Relaxed structures from a DFT study of the gas-phase ligand exchange TaCl5 + AlH(CH3)2 → TaHCl4 + Al(CH3)2Cl

They can include metastable forms and fragments. Learned potentials proposed many of the starting structures.

An intermediate (1 Al, 2 C, 5 Cl, 7 H and 1 Ta atoms, singlet), relaxed in ωB97X-D3(BJ):
16
pbc="F F F"
Ta -0.57 1.284 1.851
Cl -2.685 0.629 1.215
Cl 0.049 -1.168 1.647
Cl 1.7 1.681 1.832
Cl -1.052 3.472 1.535
Cl -0.8 0.931 4.09
Al 0.207 -0.544 -0.538
C 2.065 -0.461 -1.09
H 2.211 0.302 -1.874
H 2.385 -1.427 -1.518
H 2.744 -0.217 -0.259
C -1.276 -1.266 -1.56
H -1.542 -0.598 -2.398
H -1.004 -2.241 -2
H -2.181 -1.41 -0.951
H -0.25 1.031 0.018

The reactants' complex (1 Al, 2 C, 5 Cl, 7 H and 1 Ta atoms, singlet), relaxed in ωB97X-D3(BJ):
16
pbc="F F F"
Ta -0.863 -0.239 1.789
Cl -2.545 -0.281 0.211
Cl -1.509 -2.218 2.73
Cl -0.229 2.031 0.853
Cl -1.91 1.059 3.348
Cl 1.23 -0.294 2.75
Al 0.979 0.766 -0.555
C 0.292 1.017 -2.354
H 0.52 2.03 -2.727
H -0.803 0.89 -2.39
H 0.737 0.302 -3.068
C 0.334 -1.18 -0.014
H -0.165 -1.373 -0.974
H 1.417 -1.388 -0.093
H 0.021 -2.025 0.63
H 2.494 0.903 -0.136
